Relaxed crystal structures

CsPbI3 (Pm-3m), relaxed in r2SCAN+rVV10:
{"group": "Pm-3m", "cell": {"a": 6.269}, "sites": [["Cs", "1a", 0, 0, 0], ["Pb", "1b", 0.5, 0.5, 0.5], ["I", "3c", 0, 0.5, 0.5]]}

CsSnI3 (Pm-3m), relaxed in r2SCAN+rVV10:
{"group": "Pm-3m", "cell": {"a": 6.154}, "sites": [["Cs", "1a", 0, 0, 0], ["Sn", "1b", 0.5, 0.5, 0.5], ["I", "3c", 0, 0.5, 0.5]]}

CsPbH3 (Pm-3m), relaxed in r2SCAN+rVV10:
{"group": "Pm-3m", "cell": {"a": 4.597}, "sites": [["Cs", "1a", 0, 0, 0], ["Pb", "1b", 0.5, 0.5, 0.5], ["H", "3c", 0, 0.5, 0.5]]}

BaTlH3 (Pm-3m), relaxed in r2SCAN+rVV10:
{"group": "Pm-3m", "cell": {"a": 4.415}, "sites": [["Ba", "1a", 0, 0, 0], ["Tl", "1b", 0.5, 0.5, 0.5], ["H", "3c", 0, 0.5, 0.5]]}

CsIO3 (Pm-3m), relaxed in r2SCAN+rVV10:
{"group": "Pm-3m", "cell": {"a": 4.269}, "sites": [["Cs", "1a", 0, 0, 0], ["I", "1b", 0.5, 0.5, 0.5], ["O", "3c", 0, 0.5, 0.5]]}

BaSeO3 (Pm-3m), relaxed in r2SCAN+rVV10:
{"group": "Pm-3m", "cell": {"a": 4.078}, "sites": [["Ba", "1a", 0, 0, 0], ["Se", "1b", 0.5, 0.5, 0.5], ["O", "3c", 0, 0.5, 0.5]]}

PbThO3 (P4/mmm), relaxed in r2SCAN:
{"group": "P4/mmm", "cell": {"a": 6.179, "c": 4.272}, "sites": [["Pb", "2e", 0, 0.5, 0.5], ["Th", "1a", 0, 0, 0], ["Th", "1c", 0.5, 0.5, 0], ["O", "2f", 0, 0.5, 0], ["O", "4k", 0.2188, 0.2188, 0.5]]}

MgTlH3 (Pm-3m), relaxed in r2SCAN:
{"group": "Pm-3m", "cell": {"a": 4.016}, "sites": [["Tl", "1a", 0, 0, 0], ["Mg", "1b", 0.5, 0.5, 0.5], ["H", "3c", 0, 0.5, 0.5]]}

RbSnI3 (Pm-3m), relaxed in r2SCAN+rVV10:
{"group": "Pm-3m", "cell": {"a": 6.139}, "sites": [["Rb", "1a", 0, 0, 0], ["Sn", "1b", 0.5, 0.5, 0.5], ["I", "3c", 0, 0.5, 0.5]]}

LaAsO3 (Pm-3m), relaxed in r2SCAN+rVV10:
{"group": "Pm-3m", "cell": {"a": 4.053}, "sites": [["La", "1a", 0, 0, 0], ["As", "1b", 0.5, 0.5, 0.5], ["O", "3c", 0, 0.5, 0.5]]}

RaSeO3 (Pm-3m), relaxed in r2SCAN+rVV10:
{"group": "Pm-3m", "cell": {"a": 4.134}, "sites": [["Ra", "1a", 0, 0, 0], ["Se", "1b", 0.5, 0.5, 0.5], ["O", "3c", 0, 0.5, 0.5]]}
